Relaxed structures: amorphous Sb43Se51S6

A learned potential made each cell by melting and quenching, and DFT then relaxed it at 0 K.

A cell of the glass, with its volume free (S6Sb42Se50), relaxed in r2SCAN+rVV10:
98
Lattice="14.3392 0 0 0 14.3392 0 0 0 14.3392" pbc="T T T"
Se 12.524 3.859 0.184
Sb 3.664 11.379 0.417
Sb 4.606 4.647 0.649
Se 6.211 6.739 0.573
Sb 5.245 0.389 0.748
Sb 9.942 3.863 0.74
Sb 11.548 13.03 0.81
Se 9.116 11.651 1.017
Sb 13.766 8.923 1.206
Se 1.222 11.871 1.231
Se 3.071 1.605 1.52
Se 11.523 7.787 1.735
Se 4.899 12.56 2.346
Se 6.242 3.669 2.425
Se 12.434 11.028 2.942
Sb 10.06 10.039 3.041
Se 14 0.81 3.076
Se 3.525 6.707 3.143
Sb 1.935 13.675 3.086
Se 10.864 3.393 3.199
Sb 6.47 6.648 3.284
Sb 3.894 9.335 3.357
Sb 13.483 5.88 3.453
Se 6.481 9.332 3.457
Se 0.393 8.173 3.586
Se 1.342 4.121 3.714
Se 7.293 0.55 3.83
Sb 4.325 2.445 3.817
Se 9.123 6.689 3.755
Sb 9.824 14.251 3.92
Sb 8.899 4.239 4.735
Se 0.762 11.846 4.911
Se 9.33 11.861 5.028
Sb 12.668 12.806 5.013
Sb 14.227 2.138 5.318
Sb 2.456 5.775 5.432
Se 2.305 1.115 5.654
S 3.396 9.647 5.74
S 12.94 5.819 5.863
Se 11.608 9.004 6.045
Se 10.286 1.298 6.066
Se 4.54 4.344 6.122
Se 4.76 12.971 6.117
Sb 6.465 0.614 6.299
Se 6.235 7.126 6.361
Sb 8.731 7.897 6.73
Sb 13.895 7.998 6.777
Sb 5.477 10.508 6.794
S 13.617 0.077 7.075
Sb 10.056 5.26 7.193
Sb 1.485 13.294 7.159
Sb 11.693 11.297 7.292
Sb 8.936 13.762 7.546
Sb 3.366 2.643 7.882
Se 1.146 3.988 7.874
Se 14.078 10.732 8.367
Se 8.001 4.209 8.485
Se 2.748 7.321 8.639
Sb 6.234 6.123 8.758
Se 3.978 10.84 8.926
Se 13.076 7.081 9.144
Se 7.862 8.077 9.3
Se 9.646 1.011 9.503
Se 7.782 11.718 9.452
Se 2.117 0.423 9.621
Sb 14.225 1.736 9.699
Se 5.76 1.096 9.943
Se 10.65 9.738 9.953
S 3.975 4.043 10.104
Sb 1.9 5.476 10.307
Sb 4.169 8.653 10.383
Sb 13.152 9.351 10.454
Sb 9.903 6.067 10.551
Se 11.428 3.806 10.704
Se 12.813 13.907 10.705
Sb 5.832 12.457 11.136
Sb 9.784 11.989 11.181
Sb 7.937 1.582 11.369
Sb 3.846 2.005 11.607
Se 2.222 9.651 11.847
Se 0.646 2.892 11.948
Sb 13.129 5.103 12.184
Se 8.076 5.462 12.269
S 3.499 6.202 12.372
Sb 0.008 12.715 12.454
Se 11.309 7.176 12.582
Se 7.573 13.667 12.68
Sb 12.296 1.596 12.784
Se 6.259 10.318 12.751
Sb 8.792 10.069 13.154
Se 3.765 13.539 13.206
Se 5.717 2.925 13.308
Se 12.288 11.264 13.28
Sb 2.591 7.912 13.819
Se 10.159 0.644 13.965
S 0.367 6.941 14.203
Se 14.001 0.204 14.262
Sb 9.293 6.69 14.331

A cell of the glass, with its volume free (S6Sb44Se52), relaxed in r2SCAN+rVV10:
102
Lattice="14.6813 0 0 0 14.6813 0 0 0 14.6813" pbc="T T T"
Sb 6.88 5.852 0.277
Sb 3.127 7.505 0.277
Sb 14.081 8.462 0.283
Sb 9.024 8.641 0.364
Se 5.815 14.402 0.506
Sb 4.536 2.1 0.595
Se 9.435 6.104 0.681
Se 1.027 10.357 1.102
Se 5.183 10.531 1.34
Se 12.885 5.38 1.419
Se 11.244 9.367 1.465
Sb 13.283 12.551 1.677
Sb 9.158 2.604 1.831
Sb 1.453 0.31 1.853
Sb 12.45 2.785 1.883
Se 6.837 3.835 1.85
Se 11.491 14.529 1.908
Se 8.433 12.679 2.031
Sb 4.223 12.85 1.989
Se 1.539 6.851 2.24
Se 5.377 7.28 2.689
Sb 7.544 0.302 2.772
Se 14.673 2.143 3.078
Se 4.072 1.843 3.199
Sb 1.85 9.233 3.355
Sb 12.383 6.353 3.798
Sb 5.346 9.75 3.824
Sb 2.936 4.082 4.094
Se 8.021 9.44 4.102
Se 14.103 9.515 4.229
Se 5.368 12.78 4.322
Se 11.168 11.591 4.363
Se 1.598 12.417 4.401
Sb 11.693 14.198 4.467
Sb 8.593 12.082 4.62
Se 11.384 4.111 4.815
Se 9.274 0.275 4.989
Sb 5.018 6.002 4.971
Se 14.55 5.924 5.098
Se 7.027 3.418 5.281
Sb 3.156 13.984 5.757
Se 2.94 7.392 5.902
Sb 13.58 3.444 6.052
Sb 14.351 12.642 6.223
S 3.131 3.257 6.379
Sb 5.377 2.025 6.734
Se 10.464 7.884 6.743
Sb 14.342 8.626 6.692
Sb 9.187 2.86 6.782
Sb 8.085 9.092 6.884
S 11.934 1.593 7.055
Sb 11.66 10.117 7.165
Se 5.033 10.635 7.197
Se 0.893 14.644 7.315
S 9.09 11.195 7.376
S 0.536 10.858 7.718
Se 8.005 0.899 8.084
Sb 3.683 8.604 8.177
Sb 3.243 12.351 8.15
Se 12.196 13.228 8.53
Se 13.225 4.413 8.564
Se 5.505 6.818 8.62
Se 8.888 4.579 8.814
Se 5.289 3.397 8.939
Sb 0.979 5.235 8.951
Sb 13.034 1.013 9.133
Se 4.905 14.195 9.153
Se 0.254 7.617 9.772
S 7.418 9.679 9.871
Se 11.862 9.801 9.893
Sb 7.612 2.657 10.002
Sb 3.116 1.18 10.135
Sb 12.436 7.034 10.061
Sb 13.574 11.845 10.313
Se 10.953 1.851 10.576
Sb 7.13 7.331 10.664
Sb 4.532 10.122 10.925
Sb 10.12 14.159 11.121
Se 1.184 3.938 11.214
Se 1.761 14.004 11.354
Sb 8.959 10.679 11.576
Sb 5.895 12.624 11.701
Sb 4.432 4.574 12.043
Se 4.661 1.91 12.158
Se 12.396 13.349 12.174
Se 5.386 8.149 12.436
Se 12.429 6.002 12.477
Se 9.7 8.374 12.534
Se 2.499 10.503 12.508
Se 7.019 4.619 12.587
Se 1.134 7.418 13.12
Se 13.367 10.105 13.071
Sb 3.286 12.899 13.148
Sb 14.657 4.953 13.336
Se 9.154 0.165 13.45
Se 7.324 11.254 13.504
Sb 9.969 2.623 13.634
Se 12.581 2.306 13.988
Sb 11.511 11.382 14.365
Se 3.545 4.934 14.536
S 2.222 1.559 14.599
Se 14.678 13.874 14.677

A cell of the glass, with its volume free (S6Sb42Se50), relaxed in r2SCAN+rVV10:
98
Lattice="14.2832 0 0 0 14.2832 0 0 0 14.2832" pbc="T T T"
Sb 5.78 4.28 0.074
Sb 9.422 8.59 0.213
S 9.625 12.789 0.224
Se 13.221 13.544 0.21
Se 3.566 7.563 0.418
Se 14.278 3.169 0.623
Se 10.615 2.268 0.795
Se 3.073 12.908 0.821
Se 7.686 6.739 1.139
Sb 3.267 1.377 1.229
Se 3.369 4.309 1.485
Sb 13.616 7.844 1.467
Se 11.051 7.376 1.92
Sb 5.555 8.448 1.93
Sb 11.197 13.688 1.931
Sb 6.819 12.182 1.964
Sb 12.339 3.862 2.21
Sb 0.383 11.312 2.247
Sb 11.793 10.881 2.636
Se 0.295 5.841 2.754
Se 8.205 10.19 2.817
Se 6.838 3.62 2.921
Sb 9.018 5.128 3.263
Sb 4.459 11.118 3.262
Se 4.651 0.978 3.426
Sb 0.894 1.695 3.788
Sb 4.501 4.495 3.816
S 0.929 13.407 3.812
Se 4.625 7.069 4.036
Se 1.466 9.95 4.154
Se 12.726 2.206 4.255
Se 8.233 13.305 4.449
Sb 3.437 13.421 4.882
Se 8.557 7.045 4.96
Sb 0.998 7.216 5.169
S 12.694 7.42 5.174
Se 11.24 11.178 5.16
Se 9.679 3.5 5.413
Sb 8.114 10.879 5.509
Se 5.438 10.951 5.694
S 1.904 1.546 6.023
Sb 14.16 11.737 5.992
Se 1.049 4.779 6.264
Sb 11.27 8.823 6.516
Se 12.839 13.966 6.731
Sb 8.227 5.129 6.77
Sb 8.011 0.137 6.856
Se 5.402 0.075 7.148
Sb 5.158 2.7 7.268
Sb 12.223 4.866 7.277
Sb 4.887 8.318 7.305
Se 1.817 8.296 7.605
Se 1.884 12.357 7.668
Sb 0.713 0.38 7.978
Se 13.08 10.074 8.021
Se 8.36 12.183 8.027
Se 7.525 8.405 8.112
Se 4.706 5.858 8.357
Se 12.133 2.524 8.532
Se 10.057 5.872 8.511
Sb 1.59 5.886 8.634
Se 3.126 2.556 8.89
Sb 11.531 12.084 8.95
Se 6.965 2.836 9.107
Se 13.296 6.264 9.239
Se 4.362 9.97 9.263
Sb 10.195 3.113 10.145
Sb 6.496 5.499 10.23
Sb 6.804 9.784 10.162
Se 10.368 10.389 10.595
Sb 0.595 10.002 10.724
Se 13.615 12.54 10.663
Sb 4.514 1.982 11.028
Sb 0.483 3.438 11.12
Se 10.597 0.616 11.185
Se 2.061 7.439 11.246
Se 3.848 12.706 11.228
Sb 12.298 8.642 11.448
Se 7.464 13.431 11.398
Se 4.52 4.561 11.789
S 11.617 4.248 11.926
Se 6.185 7.78 11.854
Se 9.645 7.183 12.297
Se 2.239 1.9 12.374
Se 7.972 3.633 12.484
Sb 3.874 9.026 12.58
Sb 11.622 12.198 12.679
Sb 1.768 12.974 12.863
Sb 12.749 2.11 13.035
Sb 1.344 5.531 12.991
Sb 8.79 0.642 13.106
Sb 5.585 12.976 13.123
Se 1.259 10.417 13.231
Se 13.292 6.589 13.478
S 12.085 9.909 13.625
Sb 9.853 4.93 13.696
Se 6.277 10.564 14.006
Se 5.551 1.657 14.184

A cell of the glass, with its volume free (S6Sb44Se52), relaxed in r2SCAN+rVV10:
102
Lattice="14.685 0 0 0 14.685 0 0 0 14.685" pbc="T T T"
Se 4.937 3.981 0.129
Sb 0.599 12.707 0.054
Se 10.945 12.831 0.192
Se 6.824 11.198 0.329
Se 7.774 7.155 0.43
Sb 7.492 3.254 0.572
S 14.524 8.252 0.657
Sb 12.804 9.986 1.045
S 10.068 1.698 1.094
Sb 10.844 5.687 1.074
Sb 8.875 14.201 1.122
Sb 4.406 10.808 1.224
Sb 5.253 6.756 1.472
Se 13.12 4.768 2.045
Se 6.394 1.486 2.144
Se 2.235 6.263 2.13
Se 2.266 14.101 2.085
Sb 1.504 8.877 2.331
Se 14.479 11.53 2.346
Sb 2.674 1.964 2.603
Se 8.113 4.657 2.726
Sb 4.618 13.221 2.949
Se 11.141 7.399 3.043
Se 5.099 9.01 2.975
Sb 9.359 9.354 3.045
Se 12.475 14.271 2.963
Sb 11.357 1.981 3.208
Se 0.454 2.414 3.873
Se 7.87 12.328 4.017
Se 11.427 10.537 4.099
Se 4.961 4.8 4.231
Sb 0.705 5.9 4.25
Sb 6.917 2.988 4.308
Se 14.678 8.405 4.408
S 3.992 1.255 4.648
Sb 14.498 14.659 4.554
S 9.549 1.454 4.823
Se 3.658 12.182 5.117
Sb 10.227 12.643 5.106
Se 8.44 8.793 5.428
Sb 6.41 10.557 5.368
Se 12.182 4.397 5.492
Sb 2.78 14.461 6.21
Se 8.547 4.768 6.3
Se 2.286 6.343 6.267
Sb 10.655 6.331 6.299
Se 12.84 0.767 6.39
Sb 3.635 4.137 6.365
Se 0.281 11.74 6.612
Sb 10.369 2.813 6.814
Sb 6.237 6.922 6.892
S 4.682 8.886 7.25
Sb 1.163 9.502 7.598
Sb 10.072 11.262 7.63
Se 1.215 2.486 7.659
Se 6.99 11.76 7.661
Se 4.639 0.34 7.928
Se 13.475 8.414 7.908
Sb 12.848 12.431 7.982
Se 7.826 1.792 8.268
Se 5.002 5.148 8.383
Sb 14.275 0.707 8.644
Sb 13.402 4.643 8.655
Se 10.881 5.33 8.761
Se 7.783 7.829 8.78
Se 10.183 13.672 8.771
Sb 6.005 9.813 9.13
Se 3.441 11.808 9.132
Sb 3.313 2.188 9.309
Se 12.661 2.394 9.768
Sb 7.891 14.289 9.813
Sb 7.514 3.746 9.916
S 13.391 11.468 10.14
Se 3.123 7.993 10.415
Se 10.796 8.523 10.45
Sb 13.375 8.921 10.425
Sb 1.79 10.291 10.411
Se 2.166 0.586 11
Se 13.903 5.861 11.015
Sb 4.14 13.534 11.088
Se 8.254 11.326 11.308
Se 5.719 2.5 11.356
Se 9.378 3.115 11.658
Sb 11.471 5.644 11.939
Sb 9.446 0.577 12.068
Se 2.572 4.627 12.051
Se 13.386 14.512 12.071
Sb 11.707 12.586 12.29
Sb 5.12 4.881 12.405
Sb 2.063 7.119 12.612
Sb 7.661 7.85 12.628
Sb 9.915 9.651 12.641
Sb 6.172 10.386 12.628
Se 3.22 12.294 13.039
Se 13.59 10.966 13.35
Se 12.089 3.572 13.449
Se 7.478 0.2 13.715
Se 11.717 7.401 13.897
Se 4.325 7.778 13.873
Sb 14.331 4.407 14.435
Se 0.794 2.058 14.55
Sb 13.397 0.368 14.677

A cell of the glass, with its volume free (S6Sb42Se50), relaxed in r2SCAN+rVV10:
98
Lattice="14.3714 0 0 0 14.3714 0 0 0 14.3714" pbc="T T T"
Sb 12.893 5.195 0.03
Se 5.228 10.777 0.22
Se 11.991 2.544 0.351
Se 7.227 5.361 0.378
Se 10.613 7.655 0.404
Se 3.391 7.291 0.528
S 14.356 7.616 0.566
Sb 12.562 9.348 0.585
Se 10.16 13.974 0.731
Sb 14.169 13.041 0.808
Se 6.537 0.082 0.853
Sb 2.126 4.162 1.233
Sb 8.125 12.426 1.312
Sb 2.587 13.466 1.433
Sb 8.654 1.59 1.523
S 0.917 2.076 1.675
Sb 5.875 3.504 1.711
Sb 3.316 10.71 2.09
Se 13.525 5.303 2.546
Se 8.899 9.567 2.84
Se 4.869 5.449 3.048
Se 13.287 13.87 3.081
Sb 12.597 2.949 3.245
Se 12.91 9.537 3.171
Se 10.121 3.987 3.287
Sb 11.587 11.904 3.514
Se 5.112 11.662 3.724
Sb 10.29 7.576 3.827
Se 8.437 12.714 3.914
Sb 2.201 0.358 4.016
Se 4.383 1.802 4.003
Sb 6.717 8.794 4.068
Sb 7.769 0.847 4.287
Sb 1.766 6.858 4.261
Se 7.993 6.526 4.627
Se 1.406 11.198 4.619
S 1.642 4.527 4.938
Sb 4.147 4.162 5.283
Se 4.06 7.499 5.453
Sb 3.439 12.583 5.524
Se 10.043 0.955 5.563
S 12.774 3.466 5.751
Se 7.039 3.518 5.879
Sb 10.348 3.565 5.88
Se 0.148 7.754 6.098
Se 10.736 8.74 6.108
Se 12.085 11.984 6.095
Sb 13.571 14.188 6.23
Se 6.967 9.758 6.501
Se 6.356 14.115 6.936
Sb 0.597 10.607 7.041
Sb 8.586 7.845 7.283
S 0.953 13.143 7.664
Sb 8.531 12.932 7.756
Se 3.806 2.289 7.952
Sb 3.906 7.888 8.005
Se 3.095 10.365 7.965
Se 12.177 0.849 8.183
Sb 6.449 2.722 8.217
Sb 1.325 6.593 8.203
Se 11.825 5.77 8.599
Se 6.431 5.359 8.796
Sb 4.956 13.122 9.068
Se 0.429 2.875 9.243
Sb 12.02 8.586 9.158
Se 9.218 0.499 9.394
Se 9.445 9.301 9.438
Se 12.045 11.711 9.615
Se 7.099 11.756 9.642
Sb 9.926 4.095 9.895
Se 0.547 8.365 9.899
Sb 13.505 13.94 9.953
Sb 2.795 2.905 10.319
Sb 13.537 4.853 10.429
Se 3.143 5.451 10.62
Sb 1.724 11.335 10.885
Se 5.486 0.57 10.996
Se 4.316 11.174 11.19
S 11.783 3.327 11.298
Sb 5.759 5.407 11.311
Se 5.561 8.025 11.545
Se 8.971 5.806 11.621
Sb 8.038 14.26 11.575
Se 12.128 8.263 11.735
Se 8.168 2.582 11.799
Se 1.908 13.819 11.887
Se 11.91 14.354 12.066
Sb 12.19 11.712 12.238
Sb 9.627 8.592 12.412
Sb 4.268 13.239 12.912
Sb 1.587 7.813 13.008
Se 9.786 11.212 12.97
Se 0.891 4.618 13.323
Se 1.334 10.425 13.311
Sb 9.212 4.025 13.752
Sb 14.147 1.302 13.91
Sb 5.691 8.179 14.173
Se 4.087 3.029 14.264

A cell of the glass, with its volume free (S6Sb44Se52), relaxed in r2SCAN+rVV10:
102
Lattice="14.5731 0 0 0 14.5731 0 0 0 14.5731" pbc="T T T"
Sb 7.991 11.169 0.499
Se 2.219 11.048 0.613
Sb 14.248 6.459 0.681
Sb 4.491 12.363 0.878
Se 10.744 13.951 0.915
Se 0.521 14.525 1.054
Sb 12.73 1.047 1.244
S 14.286 8.914 1.192
Se 11.447 6.861 1.507
Se 7.025 14.392 1.483
Sb 11.908 9.518 1.566
Sb 4.826 1.418 1.762
Sb 3.418 7.652 1.771
Sb 7.892 4.21 2.025
Se 5.022 5.538 1.953
Se 6.723 9.512 2.132
Se 2.345 3.092 2.202
Se 10.323 3.237 2.322
S 13.116 11.954 2.495
Sb 1.044 12.298 2.607
Sb 9.894 0.241 3.246
Sb 8.633 6.753 3.265
Se 3.583 14.175 3.274
Sb 1.434 1.188 3.71
Se 12.424 0.754 3.896
Se 5.896 2.507 3.944
Se 13.763 4.303 3.931
Se 2.137 6.797 3.857
Sb 3.899 4.26 4.057
Sb 14.167 7.741 4.069
Se 11.553 9.197 4.184
Se 4.135 10.36 4.365
Sb 6.673 10.909 4.396
Se 10.015 12.468 4.578
Sb 11.386 3.528 4.743
Sb 6.186 7.242 4.706
Se 0.646 10.037 4.719
Sb 12.854 11.357 4.912
Se 10.247 6.003 5.175
Se 7.32 14.5 5.6
Se 2.416 2.249 6.007
Se 7.504 9.092 6.062
Se 1.722 12.884 6.124
Sb 0.158 4.747 6.349
Se 6.08 5.139 6.25
Sb 8.317 3.661 6.469
Sb 3.705 0.002 6.643
Se 14.208 7.282 6.673
Sb 3.248 10.835 6.777
Sb 9.211 13.343 6.943
Se 10.639 0.949 7.243
Sb 6.425 1.604 7.409
S 5.316 12.188 7.392
Se 12.553 4.046 7.613
Se 10.975 9.817 7.598
Se 3.704 6.9 7.785
Sb 9.736 7.286 8.044
Se 13.968 1.158 8.777
Se 8.806 4.567 8.776
Sb 12.38 6.316 8.909
Sb 1.708 2.248 9.218
Sb 5.781 6.023 9.192
Se 3.002 14.535 9.211
S 12.042 12.909 9.375
Sb 0.094 13.279 9.369
Se 7.536 0.47 9.489
Sb 2.006 7.817 9.478
Se 5.109 9.544 9.599
Sb 9.94 1.572 9.701
Se 4.863 3.614 9.8
Se 13.816 9.505 9.863
Sb 5.6 12.059 9.891
Sb 11.425 10.473 10.034
Se 8.171 11.56 10.158
Se 1.28 5.488 10.34
Se 9.668 7.785 10.67
Se 11.359 4.714 10.823
Se 2.249 11.413 11.256
Sb 10.902 13.889 11.387
Sb 7.713 9.322 11.494
Sb 3.671 8.87 11.692
Se 1.917 2.129 11.846
Sb 3.328 4.484 11.83
Se 5.318 6.652 11.757
Sb 13.536 4.311 12.169
Sb 0.341 9.978 12.224
Sb 0.285 13.76 12.278
Sb 5.157 0.746 12.38
Se 12.774 0.84 12.397
Sb 7.53 3.943 12.373
S 13.528 6.791 12.888
Se 13.218 11.805 12.963
Se 9.087 1.971 13.174
Sb 10.899 6.244 13.543
Se 9.414 9.676 13.509
Se 5.91 11.273 13.459
Sb 7.694 14.366 13.52
Se 5.436 3.056 13.676
S 3.651 14.306 14.065
Se 11.977 3.951 14.234
Se 2.192 6.75 14.248
Se 8.166 5.654 14.286
